Relaxed point defects in PbRb8Br7 (P-43m)

Each is one defect in a periodic cell, named by the atoms that it adds and removes. Nearby atoms may have rearranged, and its site needn't be the most stable one. Unless it was free, the lattice is the bulk crystal's, which may come from another functional.

Pb in place of one Rb atom (Br28Pb5Rb31, charge +2, atomic moments summing to 0.4 μB), loosely relaxed in r2SCAN+rVV10:
64
Lattice="13.7565 0 0 0 13.7565 0 0 0 13.7565" pbc="T T T"
Pb 0.941 0.947 0.792
Pb 12.483 12.472 0.873
Rb 5.069 1.669 1.65
Br 8.38 1.741 1.734
Rb 1.661 5.076 1.655
Br 5.069 5.076 1.69
Rb 8.503 5.233 1.727
Br 1.731 8.387 1.748
Rb 5.225 8.511 1.73
Br 8.652 8.662 1.708
Rb 12.063 8.668 1.738
Rb 8.67 12.074 1.717
Br 12.002 5.351 1.761
Br 5.352 12.011 1.753
Rb 11.525 2.194 2.253
Rb 2.197 11.534 2.253
Rb 1.662 1.674 5.019
Br 5.068 1.687 5.059
Br 1.675 5.081 5.064
Rb 5.138 5.149 5.146
Br 8.598 5.143 5.146
Br 5.129 8.608 5.149
Br 8.69 12.061 5.139
Rb 8.5 1.73 5.233
Rb 1.714 8.513 5.246
Rb 8.585 8.599 5.161
Br 12.046 8.699 5.157
Rb 12.012 5.26 5.263
Rb 5.251 12.022 5.256
Rb 12.082 12.092 5.253
Br 12.007 1.743 5.402
Br 1.731 12.018 5.399
Br 1.725 1.744 8.315
Rb 5.236 1.732 8.488
Rb 1.713 5.256 8.494
Br 5.128 5.145 8.608
Rb 8.588 5.17 8.603
Rb 5.151 8.604 8.606
Br 8.603 8.621 8.612
Rb 12.02 8.601 8.596
Rb 8.583 12.039 8.579
Br 12.096 12.117 8.642
Br 8.662 1.711 8.658
Rb 12.068 1.78 8.706
Br 12.048 5.175 8.698
Br 1.692 8.682 8.672
Rb 1.762 12.086 8.702
Br 5.157 12.065 8.691
Rb 2.218 2.239 11.441
Pb 11.63 11.638 11.674
Br 5.353 1.746 11.994
Rb 5.236 5.252 12.026
Br 1.73 5.372 12
Rb 8.519 8.538 12.036
Br 8.521 12 12.05
Rb 8.653 1.683 12.067
Br 8.673 5.1 12.059
Rb 12.076 5.168 12.104
Br 11.981 8.533 12.071
Rb 1.665 8.67 12.082
Br 5.082 8.689 12.063
Rb 5.154 12.092 12.096
Pb 12.433 1.02 12.549
Pb 1.021 12.452 12.539

Pb in place of one Rb atom (Br28Pb5Rb31, charge -2, atomic moments summing to 0.4 μB), relaxed in r2SCAN+rVV10:
64
Lattice="13.7565 0 0 0 13.7565 0 0 0 13.7565" pbc="T T T"
Pb 12.669 12.616 1.119
Pb 1.201 1.257 1.247
Rb 12.097 8.93 1.351
Rb 8.827 12.132 1.457
Rb 4.929 1.643 1.641
Rb 1.594 5.014 1.604
Br 5.096 5.136 1.734
Rb 8.533 5.244 1.721
Br 1.786 8.37 1.741
Rb 5.219 8.573 1.698
Br 8.624 8.654 1.726
Br 8.317 1.818 1.818
Br 11.93 5.53 1.821
Br 5.467 11.985 1.82
Rb 11.607 2.237 2.237
Rb 2.211 11.639 2.161
Rb 12.182 12.173 4.777
Rb 1.59 1.603 5.013
Br 12.082 8.669 4.997
Br 5.093 1.733 5.135
Br 1.731 5.107 5.107
Rb 8.671 8.67 5.135
Br 8.685 12.085 5.067
Rb 8.529 1.721 5.244
Rb 5.157 5.158 5.159
Br 8.605 5.184 5.185
Rb 12.059 5.249 5.25
Rb 1.718 8.536 5.171
Br 5.186 8.604 5.162
Rb 5.268 12.058 5.249
Br 1.845 11.929 5.444
Br 11.926 1.82 5.53
Br 11.987 11.872 7.984
Br 1.788 1.742 8.367
Rb 1.721 5.172 8.537
Rb 5.22 1.699 8.572
Br 5.188 5.162 8.604
Br 1.736 8.592 8.592
Rb 5.155 8.648 8.648
Br 8.578 8.566 8.567
Rb 12.043 8.589 8.59
Br 8.625 1.724 8.654
Br 12.085 4.996 8.67
Rb 8.674 5.134 8.671
Rb 8.7 12.038 8.719
Br 5.041 12.061 8.671
Rb 1.483 12.061 8.791
Rb 12.098 1.348 8.929
Rb 2.208 2.161 11.635
Br 1.848 5.445 11.929
Br 11.987 7.984 11.874
Br 5.466 1.82 11.983
Rb 8.7 8.719 12.04
Br 7.802 11.967 11.966
Rb 8.826 1.458 12.132
Br 8.687 5.067 12.085
Rb 5.27 5.249 12.059
Br 5.042 8.671 12.061
Rb 1.483 8.793 12.061
Pb 11.454 12.046 12.05
Rb 12.186 4.778 12.174
Rb 4.607 12.176 12.175
Pb 0.802 12.472 12.471
Pb 12.66 1.116 12.615

Pb in place of one Br atom (Br27Pb5Rb32, charge +1, atomic moments summing to 0.8 μB), relaxed in r2SCAN+rVV10:
64
Lattice="13.7565 0 0 0 13.7565 0 0 0 13.7565" pbc="T T T"
Pb 0.993 0.994 0.824
Pb 12.618 12.619 1.268
Rb 4.931 1.65 1.519
Rb 1.648 4.933 1.52
Br 5.093 5.095 1.613
Br 8.8 8.801 1.569
Br 8.253 1.859 1.717
Rb 8.527 5.299 1.669
Br 1.858 8.257 1.716
Rb 5.298 8.528 1.667
Rb 12.24 8.651 1.747
Rb 8.649 12.241 1.747
Br 11.993 5.366 1.764
Br 5.363 11.995 1.762
Rb 11.473 2.199 2.124
Rb 2.189 11.482 2.12
Rb 1.645 1.646 4.772
Br 5.084 1.73 4.967
Br 1.73 5.085 4.967
Rb 5.18 5.18 5.052
Br 8.649 5.245 5.104
Br 5.246 8.65 5.103
Rb 8.697 8.696 5.119
Rb 12.193 12.193 5.055
Rb 8.508 1.819 5.181
Rb 12.082 5.322 5.216
Rb 1.819 8.509 5.181
Br 12.147 8.783 5.221
Rb 5.323 12.083 5.215
Br 8.783 12.146 5.221
Br 11.987 1.828 5.312
Br 1.828 11.987 5.312
Br 1.827 1.825 8.082
Rb 5.28 1.825 8.408
Rb 1.826 5.278 8.409
Br 5.257 5.255 8.51
Br 8.711 1.83 8.599
Rb 12.133 2.014 8.576
Rb 8.701 5.265 8.572
Br 1.832 8.71 8.598
Rb 5.267 8.698 8.571
Br 8.737 8.735 8.597
Rb 2.019 12.132 8.577
Br 12.152 5.317 8.656
Rb 12.17 8.703 8.722
Br 5.321 12.15 8.653
Rb 8.706 12.168 8.722
Pb 12.561 12.557 10.175
Rb 1.973 1.974 11.318
Br 5.21 1.714 11.853
Rb 5.148 5.148 11.946
Br 1.715 5.212 11.854
Rb 8.553 1.51 12.032
Br 8.602 4.944 12.016
Br 11.916 7.927 12.048
Rb 8.331 8.33 11.95
Rb 1.51 8.554 12.03
Br 4.944 8.602 12.014
Br 7.927 11.915 12.049
Rb 12.07 4.694 12.113
Rb 4.694 12.069 12.111
Pb 12.278 0.784 12.607
Pb 0.782 12.277 12.612
Rb 10.835 10.834 12.652

Pb in place of one Br atom (Br27Pb5Rb32, charge -1), relaxed in r2SCAN+rVV10:
64
Lattice="13.7565 0 0 0 13.7565 0 0 0 13.7565" pbc="T T T"
Pb 1.035 1.027 0.828
Pb 12.662 12.67 1.372
Rb 4.881 1.607 1.456
Rb 1.604 4.88 1.462
Br 5.1 5.104 1.601
Br 8.223 1.887 1.694
Rb 8.535 5.298 1.671
Br 1.883 8.22 1.689
Rb 5.296 8.54 1.662
Br 8.767 8.77 1.657
Br 11.959 5.461 1.832
Rb 12.267 8.766 1.796
Br 5.455 11.963 1.824
Rb 8.76 12.269 1.797
Rb 11.504 2.233 2.019
Rb 2.232 11.494 2.013
Rb 1.599 1.603 4.625
Br 5.104 1.727 4.919
Br 1.721 5.111 4.926
Rb 5.149 5.153 5.037
Rb 8.524 1.801 5.139
Br 8.616 5.253 5.121
Rb 1.804 8.532 5.135
Br 5.257 8.621 5.11
Rb 8.711 8.707 5.158
Rb 5.337 12.08 5.247
Rb 12.248 12.25 5.224
Br 11.947 1.918 5.269
Rb 12.076 5.341 5.256
Br 12.137 8.785 5.3
Br 1.917 11.952 5.26
Br 8.781 12.134 5.299
Br 1.944 1.947 7.942
Rb 5.298 1.815 8.363
Rb 1.819 5.298 8.37
Br 8.685 1.867 8.541
Br 5.277 5.273 8.488
Br 1.874 8.685 8.537
Rb 12.186 1.969 8.576
Rb 8.726 5.256 8.594
Rb 5.264 8.724 8.585
Br 8.698 8.691 8.607
Rb 1.969 12.188 8.567
Br 12.153 5.351 8.695
Br 5.35 12.15 8.683
Rb 12.182 8.824 8.863
Rb 8.822 12.174 8.86
Pb 12.47 12.479 10.082
Rb 1.865 1.857 11.242
Br 5.208 1.727 11.78
Br 1.731 5.201 11.786
Rb 5.133 5.128 11.929
Rb 8.605 1.426 11.99
Br 8.583 4.934 12.022
Rb 8.359 8.358 11.994
Rb 1.432 8.595 11.985
Br 4.936 8.579 12.014
Rb 12.1 4.607 12.16
Br 11.843 7.853 12.179
Br 7.845 11.843 12.177
Rb 4.6 12.098 12.151
Pb 0.698 12.185 12.548
Pb 12.2 0.704 12.566
Rb 10.859 10.871 12.705

Pb in place of one Br atom (Br27Pb5Rb32, charge +2, atomic moments summing to 0.4 μB), loosely relaxed in r2SCAN+rVV10:
64
Lattice="13.7565 0 0 0 13.7565 0 0 0 13.7565" pbc="T T T"
Pb 1.003 1.011 0.776
Pb 12.592 12.59 1.322
Br 8.848 8.847 1.49
Rb 5.007 1.741 1.56
Rb 1.741 5.009 1.561
Br 5.156 5.157 1.621
Rb 8.574 5.338 1.642
Rb 5.339 8.576 1.641
Br 8.311 1.892 1.717
Br 12.072 5.294 1.723
Br 1.894 8.314 1.717
Rb 12.272 8.567 1.73
Br 5.293 12.072 1.723
Rb 8.566 12.27 1.731
Rb 11.493 2.18 2.214
Rb 2.177 11.495 2.217
Rb 1.667 1.667 4.812
Br 5.089 1.74 4.986
Br 1.74 5.09 4.987
Rb 5.198 5.198 5.063
Br 8.671 5.236 5.071
Br 5.237 8.672 5.07
Rb 8.682 8.681 5.052
Rb 12.137 12.137 5.084
Rb 8.505 1.819 5.198
Rb 12.091 5.286 5.202
Rb 1.819 8.506 5.198
Br 12.139 8.745 5.17
Rb 5.284 12.092 5.202
Br 8.744 12.138 5.171
Br 12.007 1.762 5.355
Br 1.761 12.007 5.358
Br 1.808 1.807 8.092
Rb 5.283 1.806 8.425
Rb 1.807 5.282 8.426
Br 5.229 5.228 8.522
Rb 8.665 5.215 8.535
Rb 5.216 8.664 8.534
Br 8.694 8.692 8.515
Br 8.746 1.755 8.621
Rb 12.141 1.987 8.578
Br 12.125 5.255 8.631
Rb 12.104 8.603 8.639
Br 1.757 8.745 8.621
Rb 1.99 12.139 8.58
Br 5.255 12.123 8.632
Rb 8.602 12.102 8.64
Pb 12.612 12.613 10.373
Rb 1.985 1.988 11.288
Br 5.179 1.716 11.895
Br 1.717 5.182 11.897
Rb 8.335 8.333 11.86
Rb 8.51 1.58 12.039
Br 8.619 4.975 11.987
Rb 5.163 5.162 11.955
Br 11.991 7.988 11.975
Rb 1.582 8.513 12.039
Br 4.977 8.619 11.986
Br 7.988 11.989 11.976
Rb 12.062 4.751 12.072
Rb 4.752 12.062 12.072
Pb 12.274 0.773 12.708
Pb 0.77 12.274 12.71
Rb 10.767 10.765 12.795

Pb in place of one Br atom (Br27Pb5Rb32, charge -2, atomic moments summing to 0.4 μB), loosely relaxed in r2SCAN+rVV10:
64
Lattice="13.7565 0 0 0 13.7565 0 0 0 13.7565" pbc="T T T"
Pb 1.139 1.123 1.056
Pb 12.737 12.741 1.361
Rb 4.857 1.606 1.5
Rb 1.608 4.854 1.497
Br 5.13 5.126 1.594
Br 8.784 8.78 1.615
Br 8.216 1.911 1.688
Rb 8.55 5.313 1.657
Br 1.917 8.212 1.687
Rb 5.317 8.548 1.652
Br 11.946 5.491 1.835
Rb 12.302 8.802 1.762
Br 5.497 11.946 1.827
Rb 8.809 12.296 1.758
Rb 11.53 2.237 1.985
Rb 2.244 11.521 1.99
Rb 1.581 1.582 4.755
Br 5.136 1.726 4.978
Br 1.722 5.135 4.978
Rb 5.14 5.143 5.036
Rb 8.533 1.805 5.133
Br 8.607 5.27 5.101
Rb 1.803 8.533 5.129
Br 5.269 8.608 5.096
Rb 8.729 8.731 5.121
Br 12.145 8.758 5.233
Rb 5.334 12.08 5.247
Br 8.742 12.148 5.229
Br 11.903 1.982 5.285
Rb 12.078 5.351 5.255
Br 1.965 11.904 5.282
Rb 12.255 12.267 5.486
Br 1.935 1.932 8.055
Rb 5.284 1.802 8.392
Rb 1.8 5.283 8.391
Br 8.647 1.895 8.532
Br 5.264 5.264 8.496
Br 1.885 8.645 8.53
Rb 12.172 1.925 8.614
Rb 8.725 5.259 8.578
Br 8.639 8.647 8.553
Rb 5.25 8.725 8.572
Rb 1.904 12.169 8.608
Br 12.144 5.353 8.698
Br 5.331 12.146 8.696
Rb 12.159 8.819 8.795
Rb 8.795 12.164 8.788
Pb 12.264 12.297 9.832
Rb 1.862 1.855 11.372
Br 5.218 1.74 11.798
Br 1.749 5.214 11.796
Rb 5.137 5.129 11.931
Rb 8.398 8.388 11.94
Rb 8.609 1.385 11.965
Br 8.584 4.933 12.015
Rb 1.398 8.602 11.969
Br 4.943 8.578 12.009
Rb 12.122 4.567 12.175
Br 11.817 7.824 12.169
Br 7.832 11.803 12.17
Rb 4.574 12.116 12.172
Pb 12.297 0.646 12.418
Pb 0.646 12.292 12.423
Rb 10.903 10.897 12.72

Br in place of one Rb atom (Br29Pb4Rb31, charge +2), loosely relaxed in r2SCAN+rVV10:
64
Lattice="13.7565 0 0 0 13.7565 0 0 0 13.7565" pbc="T T T"
Pb 0.955 1.09 0.952
Rb 4.944 1.661 1.611
Br 5.007 5.072 1.639
Rb 1.614 5.174 1.602
Br 1.658 8.474 1.649
Rb 11.986 8.786 1.615
Pb 12.559 12.97 1.643
Br 8.236 1.786 1.682
Rb 8.422 5.321 1.688
Br 11.972 5.509 1.67
Rb 5.178 8.515 1.669
Br 8.585 8.715 1.697
Br 5.422 12.021 1.746
Rb 8.723 12.116 1.761
Rb 11.323 2.462 2.06
Rb 2.301 11.537 2.28
Rb 1.613 1.652 4.948
Br 5.01 1.64 5.009
Br 1.652 5.062 4.996
Br 11.952 1.589 5.087
Rb 5.119 5.108 5.105
Br 8.594 5.096 5.093
Br 5.094 8.568 5.085
Rb 8.566 8.586 5.141
Br 12.022 8.631 5.101
Rb 8.435 1.683 5.19
Rb 11.999 5.231 5.195
Rb 1.678 8.506 5.167
Br 8.712 12.043 5.201
Rb 5.288 11.98 5.281
Br 1.751 12.009 5.407
Rb 12.088 11.962 5.523
Br 1.684 1.772 8.238
Rb 5.188 1.682 8.433
Rb 12.02 1.672 8.424
Rb 1.695 5.311 8.412
Br 8.627 1.731 8.629
Br 5.102 5.096 8.579
Br 12.051 5.067 8.622
Rb 8.581 5.186 8.573
Rb 5.145 8.585 8.559
Br 8.572 8.604 8.568
Rb 12.006 8.631 8.632
Br 1.7 8.702 8.575
Br 5.206 12.041 8.707
Rb 8.706 12.024 8.7
Rb 1.765 12.1 8.71
Br 12.128 12.09 8.901
Rb 2.034 2.47 11.329
Br 5.064 1.61 11.948
Rb 8.394 1.698 12.02
Rb 12.015 5.034 12.017
Br 8.617 5.09 12.043
Rb 5.19 5.248 11.987
Br 1.67 5.521 11.96
Br 11.957 8.205 11.962
Br 5.095 8.651 12.015
Rb 8.63 8.653 12.002
Rb 1.609 8.797 11.977
Rb 5.518 11.982 12.085
Br 8.901 12.116 12.122
Pb 12.293 0.192 12.363
Pb 1.593 12.979 12.535
Br 12.915 11.246 12.935

Br in place of one Rb atom (Br29Pb4Rb31, charge +4), relaxed in r2SCAN+rVV10:
64
Lattice="13.7565 0 0 0 13.7565 0 0 0 13.7565" pbc="T T T"
Pb 0.792 0.781 0.773
Pb 12.354 12.405 1.059
Br 8.537 1.55 1.546
Br 12.125 5.303 1.585
Br 1.562 8.52 1.554
Br 5.281 12.125 1.589
Rb 5.251 1.753 1.75
Br 5.104 5.103 1.7
Rb 8.514 5.205 1.661
Rb 5.203 8.514 1.664
Br 8.596 8.592 1.689
Rb 1.754 5.239 1.752
Rb 11.931 8.511 1.79
Rb 8.49 11.923 1.785
Rb 11.435 2.384 2.369
Rb 2.356 11.434 2.359
Br 8.671 5.053 5.05
Br 5.105 1.702 5.099
Br 1.702 5.102 5.102
Br 5.057 8.668 5.053
Rb 8.515 1.665 5.196
Rb 1.755 1.752 5.236
Rb 5.186 5.185 5.184
Rb 1.668 8.514 5.201
Rb 8.545 8.544 5.162
Br 12.024 8.667 5.158
Br 8.664 12.022 5.153
Br 12.127 1.583 5.285
Rb 12.051 5.262 5.258
Rb 5.256 12.049 5.255
Br 1.584 12.123 5.285
Rb 11.978 11.98 5.555
Br 1.558 1.559 8.517
Rb 5.205 1.667 8.51
Rb 11.929 1.798 8.496
Rb 1.667 5.203 8.512
Rb 8.545 5.169 8.54
Rb 5.17 8.545 8.542
Rb 1.794 11.929 8.495
Br 8.595 1.696 8.585
Br 1.696 8.594 8.591
Br 8.595 8.594 8.586
Br 5.056 5.056 8.667
Br 12.023 5.165 8.664
Rb 12.005 8.667 8.659
Br 5.159 12.024 8.661
Rb 8.658 12.005 8.653
Br 12.169 12.171 8.829
Rb 2.367 2.359 11.426
Rb 8.502 1.789 11.917
Rb 1.797 8.49 11.924
Br 8.665 5.158 12.019
Rb 5.259 5.256 12.047
Rb 11.979 5.562 11.98
Br 5.16 8.661 12.02
Rb 8.659 8.659 11.997
Rb 5.521 11.981 11.979
Br 5.292 1.592 12.122
Br 1.583 5.279 12.124
Br 12.013 12.087 12.079
Br 12.172 8.836 12.163
Br 8.779 12.155 12.151
Pb 12.373 1.071 12.376
Pb 1.003 12.355 12.365

Br in place of one Rb atom (Br29Pb4Rb31, charge -2), loosely relaxed in r2SCAN+rVV10:
64
Lattice="13.7565 0 0 0 13.7565 0 0 0 13.7565" pbc="T T T"
Pb 0.958 0.962 0.845
Pb 12.534 12.532 0.886
Rb 12.15 8.781 1.58
Rb 8.78 12.149 1.581
Br 5.183 5.181 1.683
Br 8.673 8.673 1.702
Br 8.457 1.814 1.846
Rb 8.548 5.227 1.796
Br 11.946 5.447 1.809
Br 1.814 8.454 1.847
Rb 5.226 8.545 1.796
Br 5.445 11.942 1.81
Rb 5.054 1.639 1.851
Rb 1.643 5.047 1.852
Rb 11.747 2.171 2.238
Rb 2.169 11.749 2.24
Br 2.434 2.426 3.68
Rb 12.256 12.257 4.832
Br 12.023 8.714 5.034
Br 8.714 12.022 5.035
Rb 4.706 4.703 5.095
Rb 8.608 8.608 5.15
Br 8.549 5.179 5.217
Br 5.18 8.548 5.216
Rb 8.786 1.726 5.298
Rb 12.012 5.202 5.269
Rb 1.727 8.784 5.298
Rb 5.198 12.012 5.27
Br 5.607 1.497 5.367
Br 1.499 5.602 5.366
Br 12.057 1.819 5.464
Br 1.816 12.053 5.466
Br 11.871 11.872 8.14
Br 1.881 1.879 8.366
Rb 12.051 8.458 8.457
Rb 8.456 12.051 8.457
Rb 5.255 1.69 8.635
Br 5.15 5.15 8.644
Rb 8.588 5.094 8.642
Rb 1.691 5.253 8.636
Rb 5.094 8.587 8.642
Br 8.588 8.588 8.634
Rb 12.248 1.542 8.724
Br 12.009 5.04 8.738
Br 5.039 12.008 8.739
Rb 1.542 12.245 8.723
Br 8.736 1.677 8.765
Br 1.677 8.734 8.766
Rb 11.364 11.366 11.355
Rb 2.213 2.212 11.596
Br 11.883 8.144 11.923
Br 8.144 11.882 11.924
Br 5.455 1.782 12.091
Br 8.653 5.033 12.102
Rb 5.214 5.211 12.077
Br 1.785 5.453 12.093
Rb 8.459 8.459 12.065
Br 5.034 8.651 12.101
Rb 8.791 1.531 12.193
Rb 12.149 4.806 12.193
Rb 1.531 8.789 12.193
Rb 4.806 12.147 12.193
Pb 12.505 0.928 12.416
Pb 0.923 12.506 12.422

Br in place of one Rb atom (Br29Pb4Rb31, charge +1, atomic moments summing to 0.4 μB), loosely relaxed in r2SCAN+rVV10:
64
Lattice="13.7565 0 0 0 13.7565 0 0 0 13.7565" pbc="T T T"
Pb 1.031 1.231 1.038
Pb 12.514 13.108 1.494
Rb 4.931 1.628 1.583
Rb 1.597 5.058 1.593
Br 5.018 5.055 1.642
Rb 12.021 8.735 1.612
Br 8.232 1.771 1.699
Rb 8.431 5.289 1.659
Br 11.95 5.493 1.712
Br 1.752 8.32 1.748
Rb 5.199 8.498 1.693
Br 8.603 8.683 1.702
Rb 8.681 12.098 1.668
Br 5.338 11.976 1.76
Rb 2.137 11.493 2.13
Rb 11.325 2.461 2.178
Rb 1.585 1.622 4.935
Br 5.009 1.66 5.007
Br 1.65 5.049 5.014
Rb 5.103 5.111 5.095
Br 8.577 5.104 5.077
Br 5.131 8.561 5.124
Rb 8.593 8.592 5.131
Br 12.042 8.645 5.092
Br 8.672 12.04 5.133
Rb 8.436 1.681 5.19
Rb 11.996 5.243 5.215
Rb 1.702 8.492 5.195
Rb 5.247 11.989 5.24
Br 11.927 1.695 5.254
Br 1.766 11.97 5.335
Rb 12.078 12.025 5.293
Br 1.702 1.768 8.236
Rb 5.19 1.686 8.434
Rb 1.666 5.286 8.427
Br 8.549 8.568 8.546
Rb 12.03 1.629 8.608
Br 8.605 1.712 8.603
Br 5.085 5.11 8.566
Br 12.029 5.063 8.617
Rb 8.575 5.152 8.569
Rb 5.134 8.595 8.585
Rb 11.997 8.614 8.625
Br 1.705 8.681 8.599
Br 12.061 12.024 8.618
Br 5.138 12.043 8.665
Rb 8.663 12.003 8.659
Rb 1.673 12.095 8.678
Rb 2.161 2.462 11.332
Br 5.242 1.708 11.924
Br 1.711 5.499 11.945
Br 11.939 8.181 11.941
Rb 8.594 1.642 12.027
Rb 12.041 4.964 12.043
Br 8.615 5.073 12.022
Rb 5.212 5.253 11.987
Rb 8.624 8.624 11.994
Rb 1.607 8.741 12.018
Br 5.088 8.657 12.034
Rb 5.286 12.038 12.073
Br 8.612 12.036 12.056
Pb 12.494 0.891 12.519
Pb 1.474 13.11 12.51
Br 13.348 11.06 13.356

Br in place of one Pb atom (Br29Pb3Rb32, charge +1), relaxed in r2SCAN+rVV10:
64
Lattice="13.7565 0 0 0 13.7565 0 0 0 13.7565" pbc="T T T"
Pb 12.335 12.325 0.648
Rb 12.158 8.61 1.592
Rb 8.61 12.156 1.594
Br 5.225 5.226 1.737
Br 12.105 5.274 1.696
Br 8.717 8.717 1.732
Br 5.274 12.106 1.696
Br 1.801 1.801 1.799
Rb 5.266 1.801 1.8
Br 8.694 1.826 1.828
Rb 1.8 5.266 1.799
Rb 8.651 5.254 1.765
Br 1.827 8.693 1.828
Rb 5.255 8.651 1.766
Rb 12.083 2.021 2.023
Rb 2.016 12.083 2.019
Rb 12.032 12.033 4.827
Br 12.083 8.608 5.016
Br 8.607 12.082 5.016
Br 5.227 1.74 5.225
Br 1.738 5.228 5.225
Rb 5.193 5.194 5.191
Br 8.641 5.204 5.204
Rb 12.068 5.17 5.169
Br 5.205 8.643 5.205
Rb 8.644 8.642 5.186
Rb 5.17 12.07 5.171
Br 12.107 1.697 5.276
Rb 1.801 1.803 5.265
Rb 8.653 1.766 5.257
Rb 1.765 8.654 5.257
Br 1.696 12.109 5.276
Br 11.949 11.949 8.109
Rb 12.118 8.412 8.413
Rb 8.412 12.117 8.414
Rb 12.16 1.591 8.612
Br 12.082 5.014 8.606
Br 5.204 5.205 8.639
Rb 8.643 5.183 8.642
Rb 5.184 8.643 8.643
Br 5.014 12.083 8.607
Rb 1.592 12.159 8.609
Br 8.72 1.73 8.719
Br 1.83 1.829 8.692
Rb 5.259 1.766 8.651
Rb 1.765 5.258 8.651
Br 1.731 8.72 8.719
Br 8.717 8.717 8.719
Rb 11.027 11.026 11.027
Br 11.951 8.109 11.95
Rb 12.033 4.827 12.032
Br 8.11 11.95 11.951
Rb 4.829 12.033 12.032
Br 5.278 1.697 12.105
Rb 2.021 2.022 12.081
Br 8.607 5.015 12.081
Rb 5.17 5.171 12.067
Br 1.697 5.276 12.105
Rb 8.414 8.412 12.12
Br 5.016 8.608 12.082
Rb 8.613 1.592 12.159
Rb 1.593 8.611 12.159
Pb 12.337 0.654 12.327
Pb 0.646 12.336 12.336

Br in place of one Pb atom (Br29Pb3Rb32, charge -1, atomic moments summing to 0.8 μB), loosely relaxed in r2SCAN+rVV10:
64
Lattice="13.7565 0 0 0 13.7565 0 0 0 13.7565" pbc="T T T"
Pb 12.331 12.33 0.735
Rb 12.156 8.693 1.475
Rb 8.694 12.155 1.476
Rb 8.699 5.243 1.744
Rb 5.244 8.7 1.744
Br 8.668 8.667 1.692
Br 5.322 12.125 1.75
Rb 5.334 1.807 1.822
Br 8.713 1.855 1.841
Rb 1.806 5.335 1.823
Br 5.26 5.26 1.785
Br 12.125 5.322 1.751
Br 1.856 8.714 1.843
Br 1.964 1.965 1.988
Rb 12.219 1.976 2.004
Rb 1.978 12.22 2.007
Rb 12.088 12.089 4.712
Br 12.1 8.611 4.98
Br 8.61 12.101 4.981
Rb 8.678 8.678 5.12
Rb 8.697 1.766 5.231
Rb 5.215 5.216 5.222
Br 8.66 5.227 5.205
Rb 12.1 5.187 5.182
Rb 1.765 8.699 5.233
Br 5.226 8.661 5.205
Rb 5.186 12.101 5.182
Br 5.259 1.777 5.277
Br 1.777 5.26 5.278
Rb 1.805 1.806 5.358
Br 12.123 1.755 5.352
Br 1.753 12.124 5.352
Br 11.837 11.836 8.016
Rb 12.059 8.418 8.424
Rb 8.419 12.06 8.425
Br 12.064 4.971 8.606
Br 8.61 8.611 8.602
Br 4.973 12.064 8.606
Rb 12.129 1.466 8.725
Rb 5.218 1.73 8.714
Br 8.64 1.705 8.656
Br 1.829 1.83 8.741
Rb 8.644 5.132 8.655
Rb 1.729 5.219 8.715
Br 5.19 5.191 8.668
Br 1.704 8.641 8.658
Rb 5.132 8.644 8.656
Rb 1.467 12.13 8.725
Rb 11.177 11.174 11.196
Br 11.841 7.991 11.84
Br 7.992 11.84 11.84
Rb 8.422 8.422 12.05
Rb 8.704 1.473 12.144
Br 5.326 1.73 12.137
Rb 12.063 4.683 12.088
Br 8.587 4.979 12.075
Rb 5.164 5.165 12.109
Br 1.729 5.327 12.139
Br 4.979 8.587 12.075
Rb 1.472 8.704 12.146
Rb 4.684 12.064 12.087
Rb 1.978 1.979 12.246
Pb 12.328 0.718 12.352
Pb 0.72 12.329 12.354
